Relaxed structures from a DFT study of one Cu atom on free-standing graphene with a single C vacancy, at 6% biaxial tension

They can include metastable forms and reference structures, such as a clean host or a free molecule. Learned potentials proposed many of the starting structures, and made any amorphous part.

A slab (C71Cu, net moment 1 μB), relaxed in r2SCAN+rVV10:
72
Lattice="15.6122 0 0 -7.8061 13.5206 0 0 0 14" pbc="T T F"
C 2.632 1.521 6.7
C 5.223 1.5 6.67
C 7.805 1.501 6.667
C 10.387 1.5 6.67
C 12.978 1.521 6.699
C 3.907 2.257 6.678
C 6.508 2.254 6.668
C 9.102 2.253 6.668
C 11.702 2.257 6.677
C -1.316 2.357 6.704
C 1.314 2.357 6.704
C -1.324 3.833 6.672
C 1.322 3.833 6.672
C 3.91 3.774 6.67
C 6.507 3.758 6.669
C 9.103 3.758 6.669
C 11.7 3.774 6.67
C -2.62 4.548 6.667
C 2.618 4.549 6.667
C 5.204 4.511 6.668
C 7.805 4.507 6.668
C 10.405 4.511 6.668
C -0.001 4.56 6.669
C -2.609 6.03 6.664
C -0.001 6.04 6.663
C 2.607 6.03 6.664
C 5.201 6.01 6.667
C 7.805 6.006 6.669
C 10.409 6.01 6.667
C -3.903 6.762 6.665
C -1.303 6.777 6.663
C 1.3 6.777 6.663
C 3.9 6.762 6.665
C 6.502 6.757 6.668
C 9.108 6.757 6.668
C -3.889 8.247 6.664
C 3.887 8.247 6.664
C 6.492 8.247 6.67
C 9.118 8.247 6.67
C -1.297 8.266 6.663
C 1.295 8.265 6.663
C -5.178 8.979 6.667
C -2.589 9.005 6.663
C -0.002 9.014 6.662
C 2.586 9.005 6.663
C 5.175 8.978 6.667
C 7.805 9.008 6.678
C -5.15 10.458 6.672
C -2.576 10.501 6.663
C -0.001 10.51 6.663
C 2.574 10.5 6.663
C 5.147 10.458 6.672
C 7.805 10.48 6.7
C -6.425 11.203 6.704
C -3.859 11.241 6.669
C 3.856 11.241 6.669
C 6.422 11.203 6.704
C -1.288 11.259 6.663
C 1.285 11.259 6.663
C -3.826 12.75 6.672
C -1.281 12.764 6.664
C 1.279 12.764 6.664
C 3.824 12.75 6.672
C -5.109 13.482 6.704
C -2.559 13.515 6.667
C -0.001 13.519 6.665
C 2.557 13.515 6.667
C 5.106 13.481 6.704
C -0.001 1.779 6.771
C -6.267 12.632 6.772
C 6.265 12.631 6.771
Cu -0.002 0 7.338
